Crystal record: Cs2KTlF4 (Cm)

This crystal was built from Cs3TlF4 (R3m; itself a constructed crystal) by replacing 33.3% of the Cs by K in an ordered pattern.

Structure relaxed by r2SCAN in our DFT code. Also run on that structure: the hybrid HSE06 (VASP). Relaxed separately: PBEsol (our DFT code).

Computing times, on virtual CPUs of a shared AMD EPYC server
Method | k-points | One run
r2SCAN (our DFT code) | 4×4×4 | 46 s on 1 CPU
PBEsol (our DFT code) | 4×4×4 | 36 s on 1 CPU
r2SCAN+D3(BJ)-ATM (our DFT code) | 4×4×4 | 35 s on 1 CPU
r2SCAN-L (VASP) | 4×4×4 | not given
HSE06 (VASP) | 2×2×2 | not given
DD-r2SCANH (VASP) | 2×2×2 | not given
HSE06+BSE (VASP) | 5×5×5 | not given
One run is the wall time to compute the 8-atom cell from scratch, at fixed geometry with those k-points, plus any analysis of its bands, orbitals and charges, which differs between methods. One run of DD-r2SCANH (VASP) leaves out the run for its permittivity. The time of a method with +BSE in its name includes its semilocal bands and screening, but not the run whose gap it borrows.

Spin-orbit coupling is left out of the properties listed below, though the crystal holds Tl.

The crystal is monoclinic (Cm). Its primitive cell in JSON:
{"lattice_angstrom": [[-4.1, -2.3759, 3.318], [4.1789, -2.4127, 3.3895], [0.0076, 4.7387, 3.318]], "species": ["F", "F", "F", "F", "K", "Cs", "Cs", "Tl"], "fractional": [[0.1613, 0.2116, 0.1613], [0.665, 0.049, 0.665], [0.6771, 0.6681, 0.0887], [0.0887, 0.6681, 0.6771], [0.1462, 0.6594, 0.1462], [0.1646, 0.1634, 0.6612], [0.6612, 0.1634, 0.1646], [0.6645, 0.6456, 0.6645]]}

Property | Method and value
Band gap (eV) | r2SCAN gives 4.48, HSE06 gives 5.14, PBEsol gives 3.92
Formation energy (eV/atom) | r2SCAN gives −2.600, PBEsol gives −2.400
Volume per atom (Å³) | r2SCAN gives 24.67, PBEsol gives 24.15
Mean static permittivity | r2SCAN gives 8.8, PBEsol gives 10.1

In r2SCAN the gap is indirect; the valence edge is mainly F p and Tl s. The hybrid DD-r2SCANH in the program VASP disagrees on the band gap, giving 7.21 eV. Excitons were added by the Bethe-Salpeter equation (HSE06+BSE, in VASP), on PBEsol bands moved rigidly to the gap of HSE06. In tests, such excitons' binding energies lay up to 35% above those of published calculations. The ions are held still. In a polar crystal their screening weakens the real binding, at times severalfold if it is well under 1 eV. The equation's k-mesh and limited bands can put its refractive index 5% off, or 10% near the absorption edge. HSE06's gap is often 1 to 3 eV too narrow in a wide-gap crystal, and about 1 eV in a thin film, which puts the excitons too low by as much, and an index up to 15% too high. In HSE06+BSE, the lowest direct exciton's binding energy is 1.43 eV, the lowest bright exciton's energy is 4.20 eV and the mean refractive index at 589 nm is 1.78. The binding energy counts from the smallest direct gap, and that exciton is bright.

At 0 K, r2SCAN finds no imaginary vibration at the zone centre, though the machine-learned potential PET-MAD-S 1.6 finds it unstable, with imaginary vibration in a supercell of 64 atoms (down to 42i cm⁻¹). Its r2SCAN energy of mixing from Cs3TlF4 and K3TlF4 in the R3m structure is +31 meV/atom.